Relaxed surfaces of CaLu2CF4 (R-3m)

Miller indices refer to the conventional cell with roughly a = 3.6 Å, c = 28.2 Å. A slab's termination, or an adsorbate's site, needn't be the most stable one. Unless it was free, the lattice is the bulk crystal's, which may come from another functional.

A (1 0 -1 10) slab (5 C, 5 Ca, 20 F and 10 Lu atoms), relaxed in r2SCAN with the first 8 atoms held:
40
Lattice="3.6239 0 0 0 14.1319 0 0 0 24.3471" pbc="T T F"
F 0 8.064 11.84
Lu 1.812 6.578 11.92
F 0 10.617 12.142
C 0 4.935 12.174
Ca 1.812 12.001 12.174
F 0 13.385 12.205
Lu 1.812 3.292 12.427
F 0 1.806 12.507
F 0 3.225 7.48
Lu 1.812 1.891 7.862
F 0 5.797 7.922
F 0 8.478 7.862
Ca 1.812 7.129 8.013
F 0 11.38 8.13
C 0 0.278 8.209
Lu 1.812 12.875 8.399
Lu 0 4.234 9.772
F 1.812 5.735 9.769
Ca 0 9.72 9.82
F 1.812 8.326 9.943
F 1.812 11.102 10.044
C 1.812 2.628 10.082
Lu 0 0.953 10.42
F 1.812 13.603 10.482
Lu 0 8.917 13.927
F 1.812 10.399 13.866
C 1.812 7.242 14.265
F 1.812 12.9 14.303
F 1.812 1.544 14.404
Ca 0 0.151 14.527
F 1.812 4.135 14.578
Lu 0 5.636 14.575
Lu 1.812 11.127 15.948
C 0 9.592 16.138
F 0 12.622 16.217
Ca 1.812 2.741 16.334
F 0 4.073 16.425
F 0 1.392 16.485
Lu 1.812 7.98 16.485
F 0 6.645 16.867
